Relaxed structures from a DFT study of Au on Si's site next to C on Si's site in Si (Fd-3m)

They can include metastable forms, forms that only their symmetry keeps from distorting, and reference structures, such as a clean host or a free molecule. Many lattices were held, and may come from another functional. Learned potentials proposed many of the starting structures, and made any amorphous part.

A supercell with the defect (1 Au, 1 C and 62 Si atoms, charge +1), relaxed in r2SCAN:
64
Lattice="10.8884 0 0 0 0 10.8885 0 -10.8885 0" pbc="T T T"
Si 6.116 -4.659 0.581
Si 8.788 -2.041 0.58
Si 0.653 -10.203 0.699
Si 6.07 -10.225 0.662
Si 8.814 -7.499 0.669
Si 3.394 -7.448 0.687
Si 0.677 -4.749 0.671
Si 3.376 -1.936 0.706
Si 4.713 -8.857 2.033
Si 10.181 -8.832 2.046
Si 7.461 -6.079 1.973
Si 4.746 -3.365 2.01
Si 10.173 -3.39 1.994
Si 7.451 -0.719 2.008
Si 2.027 -6.096 2.053
Si 2.001 -0.66 2.081
Si 3.383 -10.203 3.429
Si 8.835 -10.211 3.395
Si 0.681 -7.483 3.402
Si 6.136 -7.481 3.387
Si 3.413 -4.752 3.403
Si 8.854 -4.779 3.364
Si 0.67 -2.064 3.415
Si 6.115 -2.057 3.406
Si 7.503 -3.425 4.743
Si 7.473 -8.881 4.783
Si 2.036 -8.833 4.79
Si 4.752 -6.119 4.777
Si 10.215 -6.124 4.757
Si 2.091 -3.395 4.797
Si 4.769 -0.668 4.762
Si 10.198 -0.708 4.775
Si 0.69 -10.212 6.139
Si 8.866 -7.509 6.107
Si 0.72 -4.781 6.119
Si 6.156 -4.758 6.137
Si 8.848 -2.074 6.126
Si 6.14 -10.292 6.183
Si 3.416 -7.501 6.156
Si 3.504 -2.044 6.181
Si 4.782 -8.893 7.517
Si 10.19 -8.882 7.499
Si 7.502 -6.15 7.471
Si 2.112 -6.082 7.51
Si 10.232 -3.425 7.471
Si 2.077 -0.722 7.519
Si 5.027 -3.218 7.626
Si 7.386 -0.909 7.585
C 6.342 -2.13 8.63
Si 8.788 -10.292 8.833
Si 0.696 -7.482 8.836
Si 6.122 -7.488 8.849
Si 8.836 -4.756 8.816
Si 3.424 -10.229 8.901
Si 3.502 -4.659 8.854
Si 0.679 -2.057 8.858
Si 7.345 -3.218 9.945
Au 4.97 -1.014 10.004
Si 7.453 -8.892 10.19
Si 4.769 -6.106 10.201
Si 10.195 -6.118 10.22
Si 2.074 -3.366 10.225
Si 10.209 -0.668 10.202
Si 2.051 -8.861 10.257

A supercell with the defect (1 Au, 1 C and 62 Si atoms, charge +1), relaxed in HSE06:
64
Lattice="10.8884 0 0 0 0 10.8885 0 -10.8885 0" pbc="T T T"
Si 6.122 -4.656 0.577
Si 8.787 -2.047 0.577
Si 0.642 -10.198 0.703
Si 6.07 -10.223 0.688
Si 8.81 -7.499 0.668
Si 3.394 -7.444 0.687
Si 0.683 -4.745 0.67
Si 3.373 -1.911 0.712
Si 4.707 -8.851 2.04
Si 10.176 -8.828 2.049
Si 7.461 -6.077 1.972
Si 4.754 -3.356 2.003
Si 10.175 -3.391 1.992
Si 7.454 -0.732 2.011
Si 2.028 -6.096 2.053
Si 1.995 -0.643 2.088
Si 3.38 -10.197 3.439
Si 8.83 -10.211 3.396
Si 0.679 -7.482 3.404
Si 6.137 -7.48 3.39
Si 8.855 -4.781 3.364
Si 3.413 -4.747 3.398
Si 0.67 -2.066 3.416
Si 6.114 -2.059 3.413
Si 7.507 -3.429 4.741
Si 7.472 -8.883 4.783
Si 2.034 -8.827 4.795
Si 4.755 -6.117 4.776
Si 10.216 -6.124 4.757
Si 2.093 -3.396 4.795
Si 4.768 -0.669 4.763
Si 10.199 -0.708 4.774
Si 0.689 -10.212 6.141
Si 8.866 -7.514 6.106
Si 0.722 -4.783 6.118
Si 6.159 -4.76 6.138
Si 8.849 -2.078 6.125
Si 6.14 -10.296 6.186
Si 3.416 -7.501 6.162
Si 3.507 -2.049 6.183
Si 4.786 -8.898 7.522
Si 10.19 -8.883 7.5
Si 7.506 -6.156 7.466
Si 2.115 -6.078 7.511
Si 10.234 -3.43 7.466
Si 2.072 -0.733 7.515
Si 5.037 -3.222 7.619
Si 7.39 -0.914 7.581
C 6.342 -2.131 8.63
Si 8.786 -10.296 8.831
Si 0.694 -7.479 8.835
Si 6.121 -7.487 8.85
Si 8.835 -4.76 8.812
Si 3.394 -10.225 8.9
Si 3.507 -4.655 8.852
Si 0.671 -2.059 8.858
Si 7.354 -3.224 9.934
Au 4.986 -1.042 9.985
Si 7.45 -8.897 10.184
Si 4.771 -6.103 10.202
Si 10.196 -6.117 10.217
Si 2.08 -3.355 10.219
Si 10.207 -0.669 10.203
Si 2.042 -8.853 10.265

A supercell with the defect (1 Au, 1 C and 62 Si atoms, charge +1), relaxed in PBEsol:
64
Lattice="10.8884 0 0 0 0 10.8885 0 -10.8885 0" pbc="T T T"
Si 6.048 -10.239 0.625
Si 6.115 -4.653 0.581
Si 8.785 -2.039 0.575
Si 0.657 -10.204 0.7
Si 8.813 -7.501 0.67
Si 3.392 -7.444 0.689
Si 0.675 -4.751 0.669
Si 3.398 -1.934 0.687
Si 4.714 -8.861 2.025
Si 10.179 -8.832 2.048
Si 7.456 -6.077 1.97
Si 4.737 -3.367 2.011
Si 10.17 -3.387 1.992
Si 7.438 -0.715 1.998
Si 2.023 -6.091 2.058
Si 2.008 -0.67 2.074
Si 3.381 -10.203 3.423
Si 8.831 -10.217 3.39
Si 0.68 -7.484 3.402
Si 6.136 -7.484 3.383
Si 3.415 -4.753 3.407
Si 8.852 -4.779 3.362
Si 0.675 -2.067 3.411
Si 6.111 -2.057 3.403
Si 7.499 -3.423 4.745
Si 7.471 -8.883 4.783
Si 2.034 -8.833 4.792
Si 4.746 -6.123 4.778
Si 10.212 -6.12 4.759
Si 2.093 -3.392 4.802
Si 4.768 -0.663 4.761
Si 10.2 -0.711 4.772
Si 0.693 -10.218 6.14
Si 8.868 -7.511 6.105
Si 0.722 -4.781 6.12
Si 6.151 -4.759 6.138
Si 8.849 -2.072 6.127
Si 6.139 -10.29 6.187
Si 3.416 -7.503 6.157
Si 3.509 -2.041 6.185
Si 4.777 -8.89 7.521
Si 10.19 -8.884 7.501
Si 2.116 -6.078 7.514
Si 7.5 -6.149 7.474
Si 10.23 -3.423 7.476
Si 2.087 -0.715 7.531
Si 5.028 -3.208 7.636
Si 7.382 -0.907 7.59
C 6.341 -2.129 8.63
Si 8.784 -10.29 8.833
Si 0.701 -7.484 8.835
Si 8.835 -4.756 8.823
Si 3.459 -10.239 8.92
Si 6.122 -7.487 8.851
Si 3.503 -4.653 8.855
Si 0.684 -2.057 8.862
Si 7.334 -3.208 9.945
Au 4.983 -1.034 9.987
Si 7.45 -8.891 10.198
Si 4.768 -6.104 10.202
Si 10.193 -6.122 10.226
Si 2.075 -3.367 10.236
Si 10.21 -0.664 10.201
Si 2.058 -8.863 10.256

A supercell with the defect (1 Au, 1 C and 62 Si atoms, charge +1), relaxed in RPBE:
64
Lattice="10.8884 0 0 0 0 10.8885 0 -10.8885 0" pbc="T T T"
Si 6.118 -4.655 0.579
Si 8.786 -2.042 0.578
Si 0.651 -10.202 0.701
Si 6.067 -10.223 0.662
Si 8.812 -7.499 0.668
Si 3.393 -7.444 0.687
Si 0.676 -4.749 0.669
Si 3.376 -1.934 0.708
Si 4.711 -8.854 2.035
Si 10.177 -8.831 2.048
Si 7.457 -6.077 1.97
Si 4.742 -3.365 2.01
Si 10.172 -3.388 1.992
Si 7.449 -0.719 2.008
Si 2.025 -6.094 2.055
Si 1.998 -0.661 2.084
Si 3.381 -10.202 3.43
Si 8.833 -10.214 3.395
Si 0.68 -7.483 3.402
Si 6.137 -7.48 3.386
Si 3.415 -4.753 3.404
Si 8.853 -4.78 3.362
Si 0.671 -2.068 3.415
Si 6.113 -2.058 3.406
Si 7.502 -3.425 4.743
Si 7.471 -8.882 4.782
Si 2.034 -8.831 4.792
Si 4.749 -6.122 4.777
Si 10.213 -6.122 4.758
Si 2.093 -3.394 4.798
Si 4.769 -0.667 4.762
Si 10.201 -0.709 4.773
Si 0.69 -10.215 6.14
Si 8.867 -7.511 6.105
Si 0.722 -4.782 6.119
Si 6.153 -4.761 6.135
Si 8.852 -2.074 6.123
Si 6.141 -10.291 6.184
Si 3.416 -7.502 6.158
Si 3.506 -2.045 6.183
Si 4.78 -8.893 7.518
Si 10.19 -8.883 7.502
Si 7.501 -6.152 7.472
Si 2.115 -6.079 7.514
Si 10.232 -3.426 7.472
Si 2.077 -0.721 7.521
Si 5.029 -3.219 7.624
Si 7.391 -0.906 7.58
C 6.351 -2.136 8.622
Si 8.787 -10.291 8.831
Si 0.698 -7.481 8.835
Si 6.122 -7.488 8.85
Si 8.838 -4.76 8.819
Si 3.425 -10.227 8.903
Si 3.504 -4.655 8.852
Si 0.68 -2.058 8.86
Si 7.347 -3.22 9.944
Au 4.977 -1.022 9.997
Si 7.452 -8.892 10.193
Si 4.769 -6.104 10.201
Si 10.195 -6.122 10.223
Si 2.075 -3.366 10.23
Si 10.209 -0.667 10.202
Si 2.05 -8.859 10.258
